Relaxed structures from a DFT study of the etch step (*O)3Si(OCH3) + HCl(g) → (*O)2SiCl(OCH3) + *OH (HCl breaking the Si-O back bond) on α-cristobalite SiO2(101) with 4.9 single silanols per nm²

They can include metastable forms, forms that only their symmetry keeps from distorting, and reference structures, such as a clean host or a free molecule. Many lattices were held, and may come from another functional. Learned potentials proposed many of the starting structures, and made any amorphous part.

A slab (1 C, 1 Cl, 19 H, 64 O and 32 Si atoms), relaxed in r2SCAN+rVV10 with the first 40 atoms held:
117
Lattice="12.8567 0 0 -2.0524 12.6918 0 0 0 25" pbc="T T F"
H 7.08 2.814 6
H 3.353 5.987 6
H -0.375 9.16 6
H 8.755 12.333 6
H 1.73 0.184 6.474
H 10.859 3.357 6.474
H 7.132 6.53 6.474
H 3.405 9.703 6.474
O 5.86 1.102 7.332
O 2.133 4.275 7.332
O 11.262 7.448 7.332
O 7.535 10.621 7.332
Si 6.589 2.542 7.355
Si 2.862 5.715 7.355
Si -0.866 8.888 7.355
Si 8.264 12.061 7.355
Si 2.254 0.295 7.843
O 9.267 0.518 7.774
Si 11.383 3.467 7.843
O 5.539 3.691 7.774
Si 7.656 6.64 7.843
O 1.812 6.864 7.774
Si 3.929 9.813 7.843
O 10.941 10.037 7.774
O 0 2.816 7.898
O 9.129 5.989 7.898
O 5.402 9.162 7.898
O 1.675 12.335 7.898
Si 5.232 0.017 8.345
O 2.383 1.84 8.29
Si 1.505 3.19 8.345
O 11.512 5.013 8.29
Si 10.634 6.363 8.345
O 7.785 8.186 8.29
Si 6.907 9.536 8.345
O 4.058 11.358 8.29
O 7.806 2.577 8.414
O 4.078 5.75 8.414
O 0.351 8.923 8.414
O 9.481 12.096 8.414
Si 1.646 8.064 8.849
Si 9.109 1.721 8.851
O 10.409 2.677 8.866
Si 5.377 4.893 8.857
O 6.681 5.847 8.866
O 2.953 9.016 8.867
Si 10.781 11.238 8.85
O -0.772 12.194 8.865
O 1.53 3.862 9.803
O 10.636 7.009 9.824
O 6.965 10.149 9.831
O 5.241 0.623 9.854
O 1.4 7.485 10.335
O 10.59 10.662 10.344
O 8.933 1.143 10.351
O 5.185 4.331 10.362
O 0.115 2.147 11.189
Si 0.862 3.584 11.236
O 5.465 8.504 11.249
Si 4.613 0.372 11.321
O 9.213 5.346 11.261
Si 9.993 6.768 11.283
Si 6.292 9.896 11.268
O 1.795 11.64 11.318
O 5.278 11.13 11.545
O -0.182 4.759 11.588
O 8.978 7.971 11.646
O 3.619 1.578 11.721
Si 9.444 1.362 11.874
Si 5.677 4.529 11.896
Si 1.929 7.637 11.855
Si 11.093 10.87 11.869
O 3.402 6.994 11.973
O 10.915 0.752 12.114
O 7.146 3.901 12.111
O -0.306 10.21 12.082
O -1.608 12.436 12.235
Si 12.468 1.121 12.348
O 9.532 2.923 12.26
O 2.041 3.617 12.334
O 5.789 6.088 12.307
Si 4.909 7.44 12.347
O 2.079 9.193 12.28
O 5.803 0.359 12.449
Si 8.687 4.297 12.386
O 11.178 6.779 12.382
O 7.422 9.912 12.422
Si 1.231 10.567 12.406
Si -0.388 5.88 12.745
Si 5.121 12.211 12.729
O 8.407 0.554 12.829
Si 3.34 2.777 12.785
O 0.91 6.845 12.83
Si 8.786 9.105 12.797
O 10.023 10.141 12.829
O 4.642 3.733 12.855
O -0.159 1.829 13.798
O 5.057 8.068 13.838
O 8.843 4.952 13.861
O 1.361 11.181 13.902
H 4.775 8.98 13.973
O 4.908 11.427 14.138
H 0.74 1.78 14.158
O 2.893 2.197 14.234
H 9.74 5.074 14.199
O -0.739 5.153 14.156
H 5.759 1.188 14.271
H -0.419 4.252 14.285
O 8.682 8.473 14.28
H 2.233 11.197 14.31
H 8.094 7.722 14.41
H 3.564 1.861 14.842
H 6.562 10.547 15.043
C 5.856 11.364 15.218
H 6.401 12.305 15.31
Cl 5.716 1.486 15.53
H 5.295 11.18 16.134

A slab (1 C, 1 Cl, 19 H, 64 O and 32 Si atoms), relaxed in r2SCAN+rVV10 with the first 40 atoms held:
117
Lattice="12.8567 0 0 -2.0524 12.6918 0 0 0 25" pbc="T T F"
H 7.08 2.814 6
H 3.353 5.987 6
H -0.375 9.16 6
H 8.755 12.333 6
H 1.73 0.184 6.474
H 10.859 3.357 6.474
H 7.132 6.53 6.474
H 3.405 9.703 6.474
O 5.86 1.102 7.332
O 2.133 4.275 7.332
O 11.262 7.448 7.332
O 7.535 10.621 7.332
Si 6.589 2.542 7.355
Si 2.862 5.715 7.355
Si -0.866 8.888 7.355
Si 8.264 12.061 7.355
Si 2.254 0.295 7.843
O 9.267 0.518 7.774
Si 11.383 3.467 7.843
O 5.539 3.691 7.774
Si 7.656 6.64 7.843
O 1.812 6.864 7.774
Si 3.929 9.813 7.843
O 10.941 10.037 7.774
O 0 2.816 7.898
O 9.129 5.989 7.898
O 5.402 9.162 7.898
O 1.675 12.335 7.898
Si 5.232 0.017 8.345
O 2.383 1.84 8.29
Si 1.505 3.19 8.345
O 11.512 5.013 8.29
Si 10.634 6.363 8.345
O 7.785 8.186 8.29
Si 6.907 9.536 8.345
O 4.058 11.358 8.29
O 7.806 2.577 8.414
O 4.078 5.75 8.414
O 0.351 8.923 8.414
O 9.481 12.096 8.414
Si 5.376 4.891 8.849
Si 9.106 1.717 8.86
O 10.41 2.671 8.866
O 6.68 5.848 8.868
Si 1.65 8.067 8.851
O 2.956 9.02 8.868
Si 10.781 11.238 8.851
O -0.77 12.19 8.868
O 5.295 0.699 9.801
O 1.561 3.818 9.825
O 10.7 6.963 9.842
O 6.789 10.21 9.818
O 5.172 4.297 10.337
O 10.585 10.658 10.345
O 8.936 1.149 10.372
O 1.448 7.505 10.351
O 0.208 2.038 11.21
O 9.333 5.198 11.22
Si 4.671 0.416 11.253
Si 0.934 3.487 11.266
Si 10.123 6.61 11.307
O 5.704 8.379 11.342
Si 6.467 9.807 11.347
O 2.102 11.581 11.288
O 3.469 1.474 11.531
O -0.118 4.642 11.642
O 9.092 7.74 11.765
O -0.114 10.255 11.839
Si -1.633 10.79 11.828
Si 9.493 1.328 11.885
Si 5.705 4.392 11.861
O 3.513 7 11.939
Si 2.024 7.617 11.859
O 7.191 3.748 11.978
O 10.955 0.673 12.067
O 7.859 9.862 12.121
O 5.563 10.888 12.185
O 9.616 2.872 12.313
Si 8.707 4.208 12.342
Si 1.381 10.569 12.331
O -1.584 12.333 12.309
O 5.78 0.632 12.41
Si 12.504 1.026 12.353
H 6.391 1.375 12.366
O 2.101 3.542 12.386
O 5.826 5.922 12.354
O 11.295 6.623 12.419
Si 5.032 7.326 12.383
O 2.171 9.156 12.355
Si 3.366 2.592 12.711
O 4.704 3.507 12.779
Si -0.24 5.776 12.795
O 1.035 6.774 12.818
Si 9.018 8.985 12.794
O 10.366 9.874 12.837
O 8.445 0.616 12.904
Si 5.997 11.83 13.435
O -0.175 1.744 13.811
O 8.687 4.898 13.805
O 1.368 11.271 13.805
O 5.188 7.893 13.9
O 3.01 1.868 14.126
H 4.736 8.71 14.13
H 3.318 0.959 14.238
H 0.725 1.711 14.171
O -0.465 5.091 14.245
H 9.513 5.216 14.183
H 2.228 11.296 14.247
H -0.357 4.133 14.295
O 8.738 8.511 14.312
O 7.217 11.199 14.277
H 7.884 8.105 14.495
Cl 4.479 11.863 14.839
H 10.349 0.071 15.13
C 7.857 11.797 15.402
H 8.648 11.116 15.717
H 7.148 11.937 16.224

A slab (1 C, 1 Cl, 19 H, 64 O and 32 Si atoms), relaxed in r2SCAN+rVV10 with the first 40 atoms held:
117
Lattice="12.8567 0 0 -2.0524 12.6918 0 0 0 25" pbc="T T F"
H 7.08 2.814 6
H 3.353 5.987 6
H -0.375 9.16 6
H 8.755 12.333 6
H 1.73 0.184 6.474
H 10.859 3.357 6.474
H 7.132 6.53 6.474
H 3.405 9.703 6.474
O 5.86 1.102 7.332
O 2.133 4.275 7.332
O 11.262 7.448 7.332
O 7.535 10.621 7.332
Si 6.589 2.542 7.355
Si 2.862 5.715 7.355
Si -0.866 8.888 7.355
Si 8.264 12.061 7.355
Si 2.254 0.295 7.843
O 9.267 0.518 7.774
Si 11.383 3.467 7.843
O 5.539 3.691 7.774
Si 7.656 6.64 7.843
O 1.812 6.864 7.774
Si 3.929 9.813 7.843
O 10.941 10.037 7.774
O 0 2.816 7.898
O 9.129 5.989 7.898
O 5.402 9.162 7.898
O 1.675 12.335 7.898
Si 5.232 0.017 8.345
O 2.383 1.84 8.29
Si 1.505 3.19 8.345
O 11.512 5.013 8.29
Si 10.634 6.363 8.345
O 7.785 8.186 8.29
Si 6.907 9.536 8.345
O 4.058 11.358 8.29
O 7.806 2.577 8.414
O 4.078 5.75 8.414
O 0.351 8.923 8.414
O 9.481 12.096 8.414
Si 9.111 1.723 8.845
Si 10.774 11.236 8.849
O 10.41 2.679 8.865
Si 5.379 4.891 8.851
O 6.679 5.85 8.864
Si 1.651 8.065 8.857
O 2.953 9.023 8.865
O -0.772 12.185 8.869
O 1.544 3.846 9.815
O 10.681 7.021 9.814
O 6.906 10.179 9.83
O 5.233 0.615 9.851
O 8.955 1.145 10.347
O 5.209 4.285 10.34
O 10.499 10.656 10.328
O 1.47 7.489 10.356
O 0.191 2.117 11.232
O 9.218 5.348 11.193
Si 4.612 0.404 11.326
Si 0.906 3.57 11.265
Si 10.013 6.757 11.251
O 5.48 8.543 11.301
Si 6.291 9.939 11.299
O 1.809 11.672 11.408
O -0.159 4.735 11.61
O 8.99 7.953 11.6
O 3.611 1.621 11.674
O 5.306 11.164 11.695
Si 11.082 10.809 11.829
Si 9.504 1.394 11.851
Si 5.718 4.514 11.862
Si 1.955 7.671 11.895
O -0.315 10.133 11.872
O 10.958 0.754 12.101
O 7.191 3.896 12.103
O 3.433 7.057 12.108
O 9.614 2.959 12.214
O 5.842 6.088 12.19
O -1.602 12.364 12.231
Si 8.732 4.306 12.34
O 2.057 9.226 12.315
O 5.817 0.464 12.42
Si 12.519 1.073 12.362
O 2.075 3.638 12.378
O 11.171 6.753 12.38
Si 4.974 7.438 12.385
O 7.485 9.962 12.39
Si 1.151 10.564 12.402
Si -0.373 5.877 12.743
O 8.454 0.643 12.828
Si 3.386 2.784 12.789
O 4.681 3.755 12.842
O 0.913 6.851 12.826
Si 8.784 9.071 12.753
O 10.073 10.043 12.841
Si 5.123 12.365 12.751
O -0.11 1.736 13.831
O 8.954 4.992 13.802
O 5.181 8.015 13.887
O 0.956 11.113 13.9
H 9.861 4.949 14.142
H 0.793 1.691 14.181
O 3.004 2.163 14.235
O -0.752 5.175 14.164
H 6.085 7.975 14.226
O 8.42 8.354 14.17
H 8.793 7.478 14.33
O 4.888 11.797 14.283
H -0.324 4.337 14.375
H 1.642 11.496 14.463
H 3.642 1.606 14.71
H 6.191 10.265 14.794
C 5.947 11.275 15.117
H 6.823 11.923 15.054
H 3.844 12.349 15.063
Cl 4.869 0.107 15.896
H 5.567 11.258 16.138

A slab (1 C, 1 Cl, 19 H, 64 O and 32 Si atoms), relaxed in r2SCAN+rVV10 with the first 40 atoms held:
117
Lattice="12.8567 0 0 -2.0524 12.6918 0 0 0 25" pbc="T T F"
H 7.08 2.814 6
H 3.353 5.987 6
H -0.375 9.16 6
H 8.755 12.333 6
H 1.73 0.184 6.474
H 10.859 3.357 6.474
H 7.132 6.53 6.474
H 3.405 9.703 6.474
O 5.86 1.102 7.332
O 2.133 4.275 7.332
O 11.262 7.448 7.332
O 7.535 10.621 7.332
Si 6.589 2.542 7.355
Si 2.862 5.715 7.355
Si -0.866 8.888 7.355
Si 8.264 12.061 7.355
Si 2.254 0.295 7.843
O 9.267 0.518 7.774
Si 11.383 3.467 7.843
O 5.539 3.691 7.774
Si 7.656 6.64 7.843
O 1.812 6.864 7.774
Si 3.929 9.813 7.843
O 10.941 10.037 7.774
O 0 2.816 7.898
O 9.129 5.989 7.898
O 5.402 9.162 7.898
O 1.675 12.335 7.898
Si 5.232 0.017 8.345
O 2.383 1.84 8.29
Si 1.505 3.19 8.345
O 11.512 5.013 8.29
Si 10.634 6.363 8.345
O 7.785 8.186 8.29
Si 6.907 9.536 8.345
O 4.058 11.358 8.29
O 7.806 2.577 8.414
O 4.078 5.75 8.414
O 0.351 8.923 8.414
O 9.481 12.096 8.414
Si 9.11 1.723 8.842
Si 10.777 11.238 8.847
O 10.409 2.68 8.865
Si 5.376 4.889 8.854
O 6.679 5.846 8.866
Si 1.651 8.066 8.855
O 2.955 9.021 8.867
O -0.772 12.188 8.867
O 5.292 0.627 9.842
O 1.544 3.841 9.818
O 10.645 7.01 9.824
O 6.902 10.156 9.839
O 8.952 1.127 10.334
O 5.172 4.287 10.339
O 10.529 10.668 10.335
O 1.453 7.508 10.359
O 0.121 2.145 11.214
O 1.777 11.64 11.223
Si 4.617 0.359 11.279
Si 0.889 3.572 11.262
O 9.177 5.376 11.251
Si 9.991 6.775 11.28
O 5.496 8.502 11.334
Si 6.294 9.908 11.311
O 3.6 1.566 11.608
O -0.14 4.761 11.611
O 8.998 7.993 11.645
O 5.284 11.124 11.686
Si 9.465 1.394 11.844
Si 11.083 10.857 11.842
Si 5.678 4.476 11.868
Si 1.937 7.679 11.897
O -0.313 10.185 11.952
O 10.915 0.748 12.127
O 7.152 3.848 12.064
O 3.409 7.055 12.104
O 9.584 2.961 12.183
O 5.796 6.041 12.236
O -1.606 12.418 12.227
O 2.053 9.238 12.331
Si 1.195 10.607 12.332
O 5.753 0.346 12.447
Si 12.472 1.106 12.357
O 2.058 3.578 12.38
Si 8.677 4.293 12.352
O 11.17 6.755 12.386
Si 4.956 7.406 12.409
O 7.477 9.962 12.406
Si 3.365 2.697 12.747
O 8.386 0.657 12.801
O 4.643 3.683 12.833
Si -0.377 5.886 12.757
O 0.896 6.883 12.842
Si 8.805 9.115 12.804
Si 5.105 12.315 12.757
O 10.072 10.115 12.854
O -0.153 1.784 13.821
O 8.796 4.897 13.848
O 1.287 11.383 13.76
O 5.252 7.934 13.912
H 0.76 1.766 14.149
O 2.999 1.96 14.154
H 9.676 5.111 14.184
O -0.711 5.17 14.177
H 3.307 1.049 14.254
H -0.41 4.262 14.3
O 8.64 8.487 14.282
O 5.028 11.71 14.299
H 4.58 8.424 14.409
H 7.831 7.994 14.458
H 1.666 10.882 14.501
H 7.04 11.21 14.613
H 4.09 10.809 14.88
C 6.206 11.663 15.15
H 6.457 12.674 15.469
Cl 3.33 9.879 15.599
H 5.944 11.049 16.011

A slab (1 C, 1 Cl, 19 H, 64 O and 32 Si atoms), relaxed in r2SCAN+rVV10 with the first 40 atoms held:
117
Lattice="12.8567 0 0 -2.0524 12.6918 0 0 0 25" pbc="T T F"
H 7.08 2.814 6
H 3.353 5.987 6
H -0.375 9.16 6
H 8.755 12.333 6
H 1.73 0.184 6.474
H 10.859 3.357 6.474
H 7.132 6.53 6.474
H 3.405 9.703 6.474
O 5.86 1.102 7.332
O 2.133 4.275 7.332
O 11.262 7.448 7.332
O 7.535 10.621 7.332
Si 6.589 2.542 7.355
Si 2.862 5.715 7.355
Si -0.866 8.888 7.355
Si 8.264 12.061 7.355
Si 2.254 0.295 7.843
O 9.267 0.518 7.774
Si 11.383 3.467 7.843
O 5.539 3.691 7.774
Si 7.656 6.64 7.843
O 1.812 6.864 7.774
Si 3.929 9.813 7.843
O 10.941 10.037 7.774
O 0 2.816 7.898
O 9.129 5.989 7.898
O 5.402 9.162 7.898
O 1.675 12.335 7.898
Si 5.232 0.017 8.345
O 2.383 1.84 8.29
Si 1.505 3.19 8.345
O 11.512 5.013 8.29
Si 10.634 6.363 8.345
O 7.785 8.186 8.29
Si 6.907 9.536 8.345
O 4.058 11.358 8.29
O 7.806 2.577 8.414
O 4.078 5.75 8.414
O 0.351 8.923 8.414
O 9.481 12.096 8.414
Si 9.111 1.722 8.847
Si 1.645 8.065 8.85
Si 10.776 11.237 8.846
O 10.41 2.679 8.866
Si 5.378 4.893 8.855
O 6.681 5.849 8.865
O 2.954 9.016 8.869
O -0.771 12.187 8.867
O 1.562 3.846 9.814
O 10.671 7.015 9.819
O 6.926 10.156 9.839
O 5.245 0.6 9.857
O 8.955 1.142 10.349
O 1.399 7.492 10.339
O 10.526 10.651 10.325
O 5.202 4.32 10.357
O 0.234 2.074 11.197
O 9.274 5.298 11.207
Si 4.659 0.349 11.341
Si 0.936 3.531 11.261
Si 10.043 6.722 11.271
O 5.537 8.471 11.295
Si 6.344 9.872 11.315
O 1.89 11.597 11.416
O -0.143 4.671 11.628
O 3.639 1.539 11.719
O 9.009 7.895 11.661
O 5.333 11.074 11.723
Si -1.728 10.794 11.819
Si 9.526 1.355 11.85
Si 5.725 4.499 11.882
O 3.427 6.971 11.93
Si 1.945 7.608 11.855
O -0.268 10.108 11.853
O 10.993 0.727 12.056
O 7.204 3.88 12.067
O -1.549 12.347 12.23
Si 12.551 1.046 12.334
O 9.611 2.911 12.254
Si 8.742 4.271 12.348
O 5.83 6.058 12.301
Si 4.928 7.394 12.348
O 2.09 9.145 12.349
O 5.875 0.408 12.424
O 2.109 3.581 12.37
O 11.224 6.718 12.373
O 7.53 9.891 12.408
Si 1.198 10.505 12.404
O 8.51 0.557 12.829
Si 3.413 2.729 12.803
O 4.709 3.694 12.846
Si -0.348 5.819 12.756
O 0.955 6.777 12.828
Si 8.857 9.039 12.802
O 10.122 10.042 12.829
Si 5.171 12.292 12.761
O -0.101 1.731 13.798
O 8.896 4.96 13.813
O 5.004 8.004 13.855
O 1.009 11.047 13.905
H 0.793 1.677 14.169
H 9.794 5.017 14.169
O -0.715 5.125 14.181
H 4.24 8.501 14.161
O 3.025 2.134 14.26
H -0.365 4.241 14.342
O 8.707 8.405 14.28
O 4.933 11.717 14.294
H 8.362 7.509 14.352
H 1.666 11.503 14.448
H 3.663 1.583 14.74
H 6.275 10.186 14.747
C 5.996 11.172 15.119
H 6.856 11.842 15.103
H 3.894 12.285 15.084
Cl 4.912 0.04 15.906
H 5.6 11.096 16.131

A slab (1 C, 1 Cl, 19 H, 64 O and 32 Si atoms), relaxed in r2SCAN+rVV10 with the first 40 atoms held:
117
Lattice="12.8567 0 0 -2.0524 12.6918 0 0 0 25" pbc="T T F"
H 7.08 2.814 6
H 3.353 5.987 6
H -0.375 9.16 6
H 8.755 12.333 6
H 1.73 0.184 6.474
H 10.859 3.357 6.474
H 7.132 6.53 6.474
H 3.405 9.703 6.474
O 5.86 1.102 7.332
O 2.133 4.275 7.332
O 11.262 7.448 7.332
O 7.535 10.621 7.332
Si 6.589 2.542 7.355
Si 2.862 5.715 7.355
Si -0.866 8.888 7.355
Si 8.264 12.061 7.355
Si 2.254 0.295 7.843
O 9.267 0.518 7.774
Si 11.383 3.467 7.843
O 5.539 3.691 7.774
Si 7.656 6.64 7.843
O 1.812 6.864 7.774
Si 3.929 9.813 7.843
O 10.941 10.037 7.774
O 0 2.816 7.898
O 9.129 5.989 7.898
O 5.402 9.162 7.898
O 1.675 12.335 7.898
Si 5.232 0.017 8.345
O 2.383 1.84 8.29
Si 1.505 3.19 8.345
O 11.512 5.013 8.29
Si 10.634 6.363 8.345
O 7.785 8.186 8.29
Si 6.907 9.536 8.345
O 4.058 11.358 8.29
O 7.806 2.577 8.414
O 4.078 5.75 8.414
O 0.351 8.923 8.414
O 9.481 12.096 8.414
Si 5.382 4.895 8.844
Si 9.103 1.718 8.852
O 10.407 2.669 8.868
O 6.679 5.853 8.86
Si 1.651 8.064 8.853
O 2.952 9.023 8.862
Si 10.78 11.237 8.854
O -0.773 12.193 8.863
O 5.254 0.635 9.844
O 1.517 3.838 9.823
O 10.648 7.045 9.808
O 6.968 10.157 9.823
O 5.224 4.293 10.33
O 1.462 7.477 10.345
O 8.884 1.12 10.354
O 10.578 10.675 10.353
H 5.417 12.055 10.78
O -0.046 2.279 11.247
O 9.045 5.563 11.242
Si 9.934 6.915 11.243
Si 6.21 10.052 11.247
Si 4.533 0.529 11.289
Si 0.804 3.658 11.255
O 5.373 8.676 11.352
O 5.193 11.308 11.351
O 1.693 11.818 11.373
O 3.528 1.783 11.508
O -0.175 4.911 11.539
O 8.984 8.179 11.547
Si 9.366 1.519 11.864
Si 5.663 4.615 11.855
Si 1.914 7.746 11.881
Si 11.035 10.956 11.884
O 9.557 3.114 11.993
O 5.788 6.198 12.111
O 10.788 0.846 12.201
O 7.119 3.991 12.194
O 3.372 7.125 12.17
O 2.02 9.326 12.178
O -0.363 10.334 12.153
O -1.716 12.539 12.184
Si 8.668 4.424 12.33
O 5.654 0.666 12.436
Si 12.353 1.207 12.379
O 1.932 3.645 12.418
O 11.088 6.867 12.38
Si 4.917 7.531 12.41
O 7.355 10.106 12.39
Si 1.187 10.687 12.426
Si 3.323 2.867 12.71
Si -0.436 6.007 12.706
Si 8.686 9.255 12.729
O 4.557 3.908 12.792
O 0.83 7.003 12.833
O 8.265 0.983 12.914
O 9.956 10.249 12.861
Si 6.81 0.683 13.534
O 8.986 4.953 13.835
O -0.237 1.85 13.853
O 5.127 8.029 13.934
O 1.359 11.211 13.948
H 9.925 4.991 14.078
O -0.811 5.246 14.102
O 8.327 8.495 14.124
H 0.652 1.728 14.214
O 3.114 2.148 14.15
H 6.03 8.235 14.209
H -0.359 4.417 14.296
H 2.245 11.184 14.326
H 8.837 7.716 14.368
Cl 4.822 11.589 14.532
O 6.339 1.817 14.592
H 3.922 1.885 14.607
H 8.046 2.807 15.254
C 7.159 2.309 15.655
H 6.57 3.038 16.212
H 7.457 1.497 16.324

A slab (1 C, 1 Cl, 19 H, 64 O and 32 Si atoms), relaxed in r2SCAN+rVV10 with the first 40 atoms held:
117
Lattice="12.8567 0 0 -2.0524 12.6918 0 0 0 25" pbc="T T F"
H 7.08 2.814 6
H 3.353 5.987 6
H -0.375 9.16 6
H 8.755 12.333 6
H 1.73 0.184 6.474
H 10.859 3.357 6.474
H 7.132 6.53 6.474
H 3.405 9.703 6.474
O 5.86 1.102 7.332
O 2.133 4.275 7.332
O 11.262 7.448 7.332
O 7.535 10.621 7.332
Si 6.589 2.542 7.355
Si 2.862 5.715 7.355
Si -0.866 8.888 7.355
Si 8.264 12.061 7.355
Si 2.254 0.295 7.843
O 9.267 0.518 7.774
Si 11.383 3.467 7.843
O 5.539 3.691 7.774
Si 7.656 6.64 7.843
O 1.812 6.864 7.774
Si 3.929 9.813 7.843
O 10.941 10.037 7.774
O 0 2.816 7.898
O 9.129 5.989 7.898
O 5.402 9.162 7.898
O 1.675 12.335 7.898
Si 5.232 0.017 8.345
O 2.383 1.84 8.29
Si 1.505 3.19 8.345
O 11.512 5.013 8.29
Si 10.634 6.363 8.345
O 7.785 8.186 8.29
Si 6.907 9.536 8.345
O 4.058 11.358 8.29
O 7.806 2.577 8.414
O 4.078 5.75 8.414
O 0.351 8.923 8.414
O 9.481 12.096 8.414
Si 9.106 1.721 8.847
O 10.408 2.674 8.867
Si 5.376 4.891 8.853
O 6.679 5.845 8.864
Si 1.65 8.066 8.858
O 2.954 9.02 8.863
Si 10.78 11.239 8.853
O -0.771 12.191 8.865
O 5.305 0.626 9.847
O 1.515 3.851 9.814
O 10.64 7.023 9.817
O 6.953 10.139 9.832
O 8.902 1.125 10.341
O 5.169 4.296 10.341
O 1.447 7.519 10.365
O 10.573 10.686 10.354
H 5.332 11.935 10.884
O -0.002 2.227 11.212
Si 0.804 3.633 11.239
O 9.06 5.476 11.224
Si 9.923 6.847 11.248
Si 4.571 0.473 11.275
O 5.449 8.529 11.343
Si 6.206 9.956 11.257
O 1.779 11.73 11.314
O 5.106 11.14 11.384
O 3.477 1.661 11.455
O -0.201 4.856 11.547
O 8.958 8.101 11.56
Si 9.37 1.46 11.863
Si 5.614 4.513 11.885
Si 1.89 7.727 11.914
Si 11.029 10.937 11.889
O 9.526 3.047 12.107
O 7.095 3.917 12.133
O -0.352 10.337 12.129
O 10.812 0.816 12.175
O 3.351 7.103 12.168
O -1.711 12.511 12.239
Si 8.629 4.374 12.339
O 5.71 6.074 12.258
O 1.994 9.29 12.314
Si 12.366 1.194 12.37
O 1.958 3.635 12.377
O 11.073 6.811 12.389
Si 4.901 7.462 12.442
O 7.358 10.053 12.392
Si 1.194 10.685 12.413
O 5.636 0.688 12.472
Si 3.267 2.727 12.665
Si -0.456 5.946 12.722
Si 8.685 9.194 12.734
O 8.275 0.773 12.819
O 4.553 3.701 12.808
O 0.809 6.947 12.837
O 9.962 10.188 12.846
Si 6.845 0.689 13.541
O -0.234 1.896 13.821
O 8.879 4.998 13.821
O 5.078 8.043 13.941
O 1.35 11.385 13.882
O 2.92 1.921 14.043
H 3.167 0.987 14.097
H 0.68 1.85 14.141
H 9.796 4.973 14.134
O -0.81 5.178 14.116
O 8.346 8.442 14.136
H -0.457 4.287 14.238
H 5.975 8.257 14.23
H 8.74 7.577 14.297
H 2.208 11.259 14.311
O 6.782 1.929 14.555
Cl 4.643 11.637 14.613
H 5.039 2.708 15.352
C 5.93 2.164 15.671
H 5.634 1.224 16.148
H 6.486 2.767 16.39

A slab (1 C, 1 Cl, 19 H, 64 O and 32 Si atoms), relaxed in r2SCAN+rVV10 with the first 40 atoms held:
117
Lattice="12.8567 0 0 -2.0524 12.6918 0 0 0 25" pbc="T T F"
H 7.08 2.814 6
H 3.353 5.987 6
H -0.375 9.16 6
H 8.755 12.333 6
H 1.73 0.184 6.474
H 10.859 3.357 6.474
H 7.132 6.53 6.474
H 3.405 9.703 6.474
O 5.86 1.102 7.332
O 2.133 4.275 7.332
O 11.262 7.448 7.332
O 7.535 10.621 7.332
Si 6.589 2.542 7.355
Si 2.862 5.715 7.355
Si -0.866 8.888 7.355
Si 8.264 12.061 7.355
Si 2.254 0.295 7.843
O 9.267 0.518 7.774
Si 11.383 3.467 7.843
O 5.539 3.691 7.774
Si 7.656 6.64 7.843
O 1.812 6.864 7.774
Si 3.929 9.813 7.843
O 10.941 10.037 7.774
O 0 2.816 7.898
O 9.129 5.989 7.898
O 5.402 9.162 7.898
O 1.675 12.335 7.898
Si 5.232 0.017 8.345
O 2.383 1.84 8.29
Si 1.505 3.19 8.345
O 11.512 5.013 8.29
Si 10.634 6.363 8.345
O 7.785 8.186 8.29
Si 6.907 9.536 8.345
O 4.058 11.358 8.29
O 7.806 2.577 8.414
O 4.078 5.75 8.414
O 0.351 8.923 8.414
O 9.481 12.096 8.414
Si 5.38 4.896 8.847
Si 10.778 11.238 8.849
Si 9.104 1.716 8.852
O 10.407 2.669 8.867
O 6.679 5.852 8.862
Si 1.65 8.066 8.853
O 2.953 9.022 8.864
O -0.771 12.19 8.864
O 1.535 3.841 9.82
O 10.636 7.034 9.813
O 6.987 10.151 9.823
O 5.268 0.618 9.851
O 8.893 1.106 10.35
O 5.203 4.312 10.338
O 10.556 10.675 10.343
O 1.448 7.503 10.353
H 5.439 12.023 10.809
O 0.005 2.237 11.219
Si 4.577 0.487 11.308
Si 0.83 3.631 11.251
O 9.069 5.545 11.285
Si 9.952 6.901 11.268
O 5.386 8.649 11.333
Si 6.245 10.02 11.25
O 5.221 11.27 11.373
O 1.737 11.772 11.381
O 3.563 1.729 11.543
O -0.165 4.865 11.549
O 9.003 8.163 11.583
Si 9.398 1.496 11.854
Si 5.671 4.581 11.865
Si 1.917 7.719 11.889
Si 11.048 10.931 11.863
O 9.581 3.09 11.988
O 7.129 3.941 12.142
O 3.389 7.101 12.12
O -0.351 10.269 12.064
O 10.827 0.82 12.166
O 5.795 6.159 12.184
O -1.668 12.51 12.183
Si 8.671 4.385 12.339
O 2.018 9.284 12.282
O 5.706 0.601 12.448
Si 12.391 1.177 12.357
O 1.963 3.617 12.408
O 11.132 6.846 12.373
Si 4.932 7.504 12.386
O 7.373 10.05 12.404
Si 1.179 10.66 12.411
Si 3.339 2.827 12.726
Si -0.419 5.961 12.719
O 4.581 3.858 12.809
O 0.863 6.944 12.843
Si 8.727 9.237 12.777
O 8.312 0.945 12.91
O 9.988 10.247 12.866
Si 6.866 0.63 13.542
O -0.21 1.837 13.827
O 8.897 4.856 13.871
O 5.244 8.004 13.905
O 1.344 11.317 13.888
H 9.795 5.097 14.139
O -0.779 5.207 14.117
H 4.995 8.908 14.132
H 0.687 1.753 14.177
O 3.084 2.124 14.168
O 8.569 8.53 14.22
H -0.424 4.32 14.253
H 7.718 8.114 14.401
H 3.857 1.737 14.596
O 6.389 1.761 14.597
Cl 4.952 11.557 14.578
H 1.138 10.775 14.653
H 8.121 2.709 15.261
C 7.202 2.271 15.658
H 6.631 3.053 16.158
H 7.442 1.48 16.375
